Relaxed point defects in Cl3TeRb5 (Cmcm)

Each is one defect in a periodic cell, named by the atoms that it adds and removes. Nearby atoms may have rearranged, and its site needn't be the most stable one. Unless it was free, the lattice is the bulk crystal's, which may come from another functional.

One interstitial H atom (Cl18HRb30Te6, charge +1), loosely relaxed in r2SCAN+rVV10:
55
Lattice="-7.4571 -7.1015 0 7.4571 -7.1015 0 0 0 19.7401" pbc="T T T"
Rb -0.001 -5.238 0.953
Rb -5.006 -5.156 1.077
Rb 5.006 -5.153 1.077
Cl -2.415 -3.252 1.811
Cl 2.414 -3.254 1.811
Cl 0.001 -10.164 1.94
Rb -2.668 -8.376 2.691
Rb 2.665 -8.376 2.692
Rb 0.004 -1.242 2.795
H 0.001 -8.171 3.984
Rb 0.005 -11.46 4.914
Te -4.924 -6.78 4.929
Te 0.007 -6.781 4.919
Te 4.897 -6.774 4.93
Rb -2.541 -4.198 4.863
Rb 2.544 -4.202 4.862
Rb 0.004 -1.311 7.008
Rb -2.585 -8.524 7.065
Rb 2.586 -8.519 7.06
Cl 0.001 -10.317 7.934
Cl -2.408 -3.356 7.944
Cl 2.408 -3.358 7.943
Rb -4.986 -5.296 8.715
Rb 4.984 -5.294 8.715
Rb -0.001 -5.326 8.87
Cl -2.5 -7.17 9.853
Cl 2.498 -7.17 9.853
Cl -0.001 -0.052 9.854
Rb -4.985 -8.999 11.059
Rb -0.002 -9.01 11.07
Rb 4.983 -8.999 11.059
Cl -2.496 -11.037 11.673
Cl 2.494 -11.037 11.671
Cl -0.001 -3.935 11.725
Rb -0.002 -12.942 12.723
Rb -2.496 -5.865 12.731
Rb 2.494 -5.864 12.731
Rb -2.491 -10.017 14.753
Rb 2.488 -10.02 14.753
Te -4.965 -7.516 14.777
Te -0.005 -7.531 14.781
Te 4.963 -7.514 14.776
Rb -0.001 -2.902 14.758
Rb -0.002 -12.881 16.802
Rb -2.507 -5.762 16.754
Rb 2.505 -5.763 16.756
Cl -0.001 -3.864 17.812
Cl -2.474 -10.933 17.859
Cl 2.472 -10.933 17.86
Rb -4.995 -8.902 18.453
Rb -0.001 -8.87 18.464
Rb 4.994 -8.903 18.453
Cl -2.535 -7.025 19.65
Cl -0.001 -14.136 19.705
Cl 2.534 -7.027 19.652

One interstitial H atom (Cl18HRb30Te6, charge -1), relaxed in r2SCAN+rVV10:
55
Lattice="-7.4571 -7.1015 0 7.4571 -7.1015 0 0 0 19.7401" pbc="T T T"
Cl 2.494 -7.104 0.011
Cl 7.445 -7.101 0.01
Rb -4.963 -5.27 1.243
Rb -0.016 -5.279 1.245
Rb 4.967 -5.233 1.352
Cl 0.016 -10.306 1.768
Cl -2.485 -3.208 1.767
Cl 2.457 -3.208 1.772
Rb 2.408 -8.435 2.894
Rb 0.075 -1.325 2.895
Rb -2.493 -8.305 2.974
Rb -0.205 -11.3 4.936
H -2.498 -10.088 4.932
Te 4.97 -7.063 4.934
Te -4.991 -6.49 4.936
Te 0.012 -6.51 4.935
Rb 2.687 -4.206 4.937
Rb -2.483 -3.986 4.935
Rb -2.491 -8.306 6.893
Rb 2.409 -8.432 6.978
Rb 0.075 -1.32 6.978
Cl 0.019 -10.305 8.102
Cl -2.484 -3.205 8.102
Cl 2.458 -3.204 8.1
Rb 4.969 -5.229 8.524
Rb -4.96 -5.269 8.626
Rb -0.014 -5.275 8.625
Cl -2.488 -7.127 9.902
Cl 2.496 -7.101 9.861
Cl 7.446 -7.097 9.862
Rb -4.977 -8.963 11.032
Rb 0.002 -8.963 11.033
Rb 4.972 -8.948 11.027
Cl -2.488 -11.02 11.725
Cl 2.493 -11.012 11.741
Cl -0.008 -3.914 11.742
Rb -0.002 -12.924 12.72
Rb -2.487 -5.829 12.74
Rb 2.485 -5.826 12.72
Rb -2.489 -10.022 14.806
Rb 2.493 -10.015 14.804
Te -4.977 -7.515 14.803
Te 0 -7.515 14.804
Te 4.971 -7.502 14.805
Rb -0.01 -2.915 14.805
Rb -0.002 -12.929 16.891
Rb -2.489 -5.83 16.866
Rb 2.484 -5.831 16.892
Cl -2.489 -11.024 17.885
Cl 2.49 -11.013 17.866
Cl -0.009 -3.916 17.868
Rb -4.978 -8.967 18.58
Rb -0.001 -8.964 18.577
Rb 4.971 -8.949 18.583
Cl -2.491 -7.128 19.704

One interstitial H atom (Cl18HRb30Te6, atomic moments summing to 0.4 μB), relaxed in r2SCAN+rVV10:
55
Lattice="-7.4571 -7.1015 0 7.4571 -7.1015 0 0 0 19.7401" pbc="T T T"
Rb -4.966 -5.297 1.114
Rb 4.964 -5.296 1.114
Rb -0.001 -5.14 1.092
Cl -0.001 -10.372 1.779
Cl -2.568 -3.164 1.765
Cl 2.566 -3.164 1.765
Rb -2.356 -8.35 2.842
Rb 2.354 -8.35 2.843
Rb -0.001 -1.349 2.821
Rb 0 -11.484 4.872
H -0.001 -8.483 4.886
Te -4.911 -6.808 4.875
Te 4.909 -6.809 4.876
Te -0.001 -6.306 4.885
Rb -2.692 -4.017 4.874
Rb 2.689 -4.017 4.874
Rb -2.352 -8.37 6.906
Rb 2.351 -8.37 6.906
Rb 0 -1.362 6.93
Cl -0.001 -10.398 7.973
Cl -2.568 -3.18 7.99
Cl 2.567 -3.181 7.99
Rb -4.964 -5.323 8.633
Rb 4.962 -5.323 8.633
Rb -0.001 -5.157 8.666
Cl -2.435 -7.121 9.801
Cl 2.434 -7.121 9.8
Cl -0.001 -0.067 9.806
Rb -4.944 -8.967 11.007
Rb -0.001 -9.011 10.991
Rb 4.943 -8.967 11.007
Cl -2.487 -11.051 11.663
Cl 2.486 -11.051 11.663
Cl -0.001 -3.892 11.686
Rb 0 -12.976 12.676
Rb -2.473 -5.851 12.682
Rb 2.471 -5.851 12.683
Rb -2.484 -10.048 14.743
Rb 2.482 -10.048 14.743
Te -4.961 -7.525 14.75
Te 4.957 -7.525 14.75
Rb 0 -2.911 14.75
Te 0.001 -7.537 14.752
Rb -0.001 -12.959 16.817
Rb -2.472 -5.828 16.809
Rb 2.471 -5.828 16.808
Cl -2.486 -11.03 17.827
Cl 2.484 -11.03 17.827
Cl 0 -3.875 17.818
Rb -0.001 -8.984 18.496
Rb -4.942 -8.946 18.491
Rb 4.941 -8.947 18.491
Cl -2.436 -7.095 19.693
Cl 2.435 -7.095 19.693
Cl -0.001 -0.045 19.691
